Relaxed surfaces of CuAgZnSiS4 (I-4)

Miller indices refer to the conventional cell with roughly a = 5.5 Å, c = 10.3 Å. A slab's termination, or an adsorbate's site, needn't be the most stable one. Unless it was free, the lattice is the bulk crystal's, which may come from another functional.

A (101) slab (3 Ag, 3 Cu, 12 S, 3 Si and 3 Zn atoms), relaxed in r2SCAN with the first 8 atoms held:
24
Lattice="5.3779 0 0 -2.689 5.985 0 0 0 28.0067" pbc="T T F"
Cu 2.689 3.569 12.005
S 1.188 1.901 12.676
Ag 0 5.957 13.206
S -1.34 3.956 13.88
Si 0 2.361 14.407
S 4.19 0.697 15.07
Zn 2.689 4.749 15.608
S 1.34 2.889 16.002
S 0.778 4.338 7.607
Cu 2.527 5.453 8.11
Ag 2.427 2.762 8.578
S 1.419 0.518 9.1
Si 0.003 4.796 9.551
S -1.202 3.137 10.235
Zn -0.024 1.205 10.868
S 1.333 5.296 11.155
Cu 2.624 1.118 16.818
S -1.476 5.405 17.465
Ag 0.139 3.608 18.218
S 4.111 1.545 18.51
Si -2.641 5.937 19.248
Zn 2.407 2.216 19.85
S 1.609 4.322 20.046
S 1.203 0.619 20.832

A (112) slab (4 Ag, 4 Cu, 16 S, 4 Si and 4 Zn atoms), relaxed in r2SCAN with the first 12 atoms held:
32
Lattice="6.5613 0 0 0 7.6055 0 0 0 26.6184" pbc="T T F"
Cu 0 0 11.075
Ag 3.281 1.901 11.075
Si 0 3.803 11.075
Zn 3.281 5.704 11.075
S 6.494 3.695 13.221
S 6.362 0.107 13.406
S 3.451 5.818 13.398
S 3.327 1.787 13.573
Si 4.357 0 14.174
Zn 1.077 1.901 14.174
Cu 4.357 3.803 14.174
Ag 1.077 5.704 14.174
S 1.669 5.865 6.951
S 4.39 0.181 7.151
S 1.406 1.814 7.224
Si 2.4 0.004 7.946
Ag 5.997 6.028 7.975
Zn 5.941 1.464 8.138
Cu 1.728 3.943 8.079
S 2.17 7.497 10.11
S 5.651 2.012 10.327
S 1.996 3.902 10.344
S 5.515 5.556 10.399
S 4.332 7.462 16.321
S 4.062 3.785 16.445
S 1.217 1.923 16.5
Cu 2.105 7.469 16.67
S 1.089 5.497 16.769
Zn 5.427 5.501 16.751
Ag 5.452 1.938 17.204
Si 2.144 3.661 17.531
S 2.252 3.464 19.479
